Relaxed structures: Pt3Bi4Te2

Films of Pt3Bi4Te2 with (10-10) faces were cut to different thicknesses. Each has the bulk's composition, and bare surfaces. Indices refer to the conventional cell of the ordered crystal (P31m). The in-plane lattice was held at the bulk's, and all atoms relaxed.

The (10-10) surface of Pt3Bi4Te2 (P31m), 6.1 Å film, relaxed in r2SCAN:
9
Lattice="7.1245 0 0 0 5.5329 0 0 0 17.1708" pbc="T T F"
Te 6.98 0.958 6.256
Bi 4.706 4.395 6.471
Pt 2.308 0.124 6.74
Bi 3.784 1.463 8.585
Bi 1.306 3.947 8.585
Pt 6.105 5.428 8.585
Pt 2.308 0.124 10.431
Bi 4.706 4.395 10.699
Te 6.98 0.958 10.915

The (10-10) surface of Pt3Bi4Te2 (P31m), 6.1 Å film, relaxed in PBEsol:
9
Lattice="7.0558 0 0 0 5.4041 0 0 0 17.1708" pbc="T T F"
Te 6.911 0.977 6.277
Bi 4.647 4.243 6.516
Pt 2.272 0.123 6.785
Bi 3.78 1.489 8.585
Bi 1.283 3.769 8.585
Pt 6.083 5.34 8.585
Pt 2.272 0.123 10.386
Bi 4.647 4.243 10.655
Te 6.911 0.977 10.894

The (10-10) surface of Pt3Bi4Te2 (P31m), 12.2 Å film, relaxed in r2SCAN:
18
Lattice="7.1245 0 0 0 5.5329 0 0 0 23.286" pbc="T T F"
Te 6.977 0.842 6.217
Bi 4.729 4.279 6.526
Pt 2.3 0.007 6.641
Bi 3.633 1.43 8.482
Pt 6.015 5.521 8.631
Bi 1.272 4.069 8.673
Pt 2.388 0.093 10.619
Te 0.005 1.397 10.6
Bi 4.741 4.154 10.62
Pt 5.951 0.093 12.667
Te 3.567 1.397 12.686
Bi 1.179 4.154 12.666
Bi 4.834 4.069 14.613
Pt 2.453 5.521 14.655
Bi 0.07 1.43 14.804
Pt 5.862 0.007 16.645
Bi 1.167 4.279 16.76
Te 3.415 0.842 17.069

The (10-10) surface of Pt3Bi4Te2 (P31m), 12.2 Å film, relaxed in PBEsol:
18
Lattice="7.0558 0 0 0 5.4041 0 0 0 23.286" pbc="T T F"
Te 6.908 0.888 6.299
Bi 4.678 4.13 6.571
Pt 2.265 0 6.681
Bi 3.612 1.438 8.494
Bi 1.256 3.917 8.703
Pt 5.97 5.396 8.66
Pt 2.362 0.102 10.626
Te 0.002 1.403 10.621
Bi 4.697 4.012 10.636
Pt 5.89 0.102 12.66
Te 3.53 1.403 12.665
Bi 1.169 4.012 12.65
Bi 4.784 3.917 14.583
Pt 2.442 5.396 14.626
Bi 0.084 1.438 14.792
Pt 5.793 0 16.605
Bi 1.15 4.13 16.715
Te 3.38 0.888 16.987

The (10-10) surface of Pt3Bi4Te2 (P31m), 18.3 Å film, relaxed in r2SCAN:
27
Lattice="7.1245 0 0 0 5.5329 0 0 0 29.4012" pbc="T T F"
Te 6.952 0.79 6.208
Bi 4.717 4.244 6.506
Pt 2.273 5.471 6.625
Bi 3.618 1.344 8.462
Pt 6.01 5.46 8.628
Bi 1.266 4 8.684
Pt 2.391 0.044 10.614
Te 0.023 1.361 10.554
Bi 4.727 4.114 10.633
Pt 5.939 0.11 12.64
Te 3.584 1.401 12.617
Bi 1.15 4.182 12.753
Pt 2.429 0.124 14.701
Bi 0.058 1.552 14.701
Bi 4.831 4.19 14.701
Bi 1.15 4.182 16.648
Pt 5.939 0.11 16.761
Te 3.584 1.401 16.784
Pt 2.391 0.044 18.788
Te 0.023 1.361 18.847
Bi 4.727 4.114 18.768
Bi 1.266 4 20.717
Pt 6.01 5.46 20.774
Bi 3.618 1.344 20.939
Pt 2.273 5.471 22.776
Bi 4.717 4.244 22.895
Te 6.952 0.79 23.193

The (10-10) surface of Pt3Bi4Te2 (P31m), 18.3 Å film, relaxed in PBEsol:
27
Lattice="7.0558 0 0 0 5.4041 0 0 0 29.4012" pbc="T T F"
Te 6.882 0.833 6.297
Bi 4.661 4.104 6.569
Pt 2.241 5.355 6.683
Bi 3.603 1.372 8.496
Bi 1.254 3.869 8.726
Pt 5.967 5.349 8.668
Pt 2.365 0.066 10.642
Te 0.016 1.364 10.605
Bi 4.676 3.974 10.65
Pt 5.872 0.093 12.646
Te 3.548 1.396 12.64
Bi 1.152 4.038 12.74
Pt 2.421 0.104 14.701
Bi 0.05 1.503 14.701
Bi 4.784 4.025 14.701
Bi 1.152 4.038 16.661
Pt 5.872 0.093 16.755
Te 3.548 1.396 16.761
Pt 2.365 0.066 18.759
Te 0.016 1.364 18.796
Bi 4.676 3.974 18.751
Bi 1.254 3.869 20.675
Pt 5.967 5.349 20.733
Bi 3.603 1.372 20.905
Pt 2.241 5.355 22.718
Bi 4.661 4.104 22.832
Te 6.882 0.833 23.104
